Relaxed structures: Ta(110) on HfO2(001) (baddeleyite structure)

The metal film is strained to fit the substrate, and the learned potential PET-MAD placed it. DFT then relaxed the substrate's upper half and the film's two nearest planes, with the rest of the film rigid.

The substrate's slab alone (24 Hf and 48 O atoms), relaxed in r2SCAN+rVV10:
72
Lattice="0 5.1839 0 -15.2769 0 0 0 0 29.8658" pbc="T T F"
O -13.789 1.514 5.5
O -8.697 1.514 5.5
O -3.605 1.514 5.5
O -11.482 4.166 5.854
O -6.39 4.166 5.854
O -1.298 4.166 5.854
Hf -15.009 0.239 6.414
Hf -9.917 0.239 6.414
Hf -4.824 0.239 6.414
Hf -12.654 2.763 6.657
Hf -7.562 2.763 6.657
Hf -2.47 2.763 6.657
O -11.149 1.546 7.155
O -6.056 1.546 7.155
O -0.964 1.546 7.155
O -14.238 3.871 7.583
O -9.146 3.871 7.583
O -4.054 3.871 7.583
O -13.869 1.202 8.057
O -8.776 1.202 8.057
O -3.684 1.202 8.057
O -11.921 3.508 8.587
O -6.828 3.508 8.587
O -1.736 3.508 8.587
Hf -10.248 2.372 8.974
Hf -5.155 2.372 8.974
Hf -0.063 2.372 8.974
Hf -13.104 4.947 9.362
Hf -8.012 4.947 9.362
Hf -2.92 4.947 9.362
O -11.449 0.927 9.732
O -6.357 0.927 9.732
O -1.264 0.927 9.732
O -14.69 3.844 10.377
O -9.597 3.844 10.377
O -4.505 3.844 10.377
O -14.221 1.32 10.68
O -9.128 1.32 10.68
O -4.036 1.32 10.68
O -12.332 4.243 11.218
O -7.24 4.243 11.218
O -2.148 4.243 11.218
Hf -10.695 0.235 11.625
Hf -5.603 0.235 11.625
Hf -0.511 0.235 11.625
Hf -13.542 2.82 12.008
Hf -8.45 2.82 12.008
Hf -3.358 2.82 12.008
O -11.88 1.668 12.402
O -6.787 1.668 12.402
O -1.695 1.668 12.402
O -15.01 3.987 12.916
O -9.918 3.987 12.916
O -4.825 3.987 12.916
O -14.655 1.32 13.426
O -9.562 1.32 13.426
O -4.47 1.32 13.426
O -12.634 3.656 13.817
O -7.542 3.656 13.817
O -2.449 3.656 13.817
Hf -11.142 2.424 14.332
Hf -6.05 2.424 14.332
Hf -0.957 2.424 14.332
Hf -13.873 4.953 14.572
Hf -8.781 4.953 14.572
Hf -3.688 4.953 14.572
O -12.315 1.029 15.142
O -7.223 1.029 15.142
O -2.131 1.029 15.141
O -15.095 3.678 15.48
O -10.003 3.678 15.48
O -4.911 3.678 15.48

The strained film alone (44 Ta atoms), relaxed in r2SCAN+rVV10:
44
Lattice="0 5.1839 0 -15.2769 0 0 0 0 29.8658" pbc="T T F"
Ta -13.25 0.451 17.486
Ta -10.472 0.922 17.486
Ta -7.695 1.393 17.486
Ta -4.917 1.864 17.486
Ta -2.14 2.336 17.486
Ta -14.639 2.807 17.486
Ta -11.861 3.278 17.486
Ta -9.084 3.749 17.486
Ta -6.306 4.221 17.486
Ta -3.528 4.692 17.486
Ta -0.751 5.163 17.486
Ta -5.611 0.449 19.843
Ta -2.833 0.921 19.843
Ta -0.056 1.392 19.843
Ta -12.555 1.863 19.843
Ta -9.777 2.334 19.843
Ta -7 2.806 19.843
Ta -4.222 3.277 19.843
Ta -1.445 3.748 19.843
Ta -13.944 4.219 19.843
Ta -11.166 4.691 19.843
Ta -8.389 5.162 19.843
Ta -13.25 0.446 22.224
Ta -10.472 0.917 22.224
Ta -7.694 1.388 22.224
Ta -4.917 1.86 22.224
Ta -2.139 2.331 22.224
Ta -14.639 2.802 22.224
Ta -11.861 3.273 22.224
Ta -9.083 3.745 22.224
Ta -6.306 4.216 22.224
Ta -3.528 4.687 22.224
Ta -0.75 5.158 22.224
Ta -5.611 0.446 24.554
Ta -2.834 0.917 24.554
Ta -0.056 1.388 24.554
Ta -12.555 1.86 24.554
Ta -9.778 2.331 24.554
Ta -7 2.802 24.554
Ta -4.222 3.273 24.554
Ta -1.445 3.745 24.554
Ta -13.944 4.216 24.554
Ta -11.166 4.687 24.554
Ta -8.389 5.158 24.554
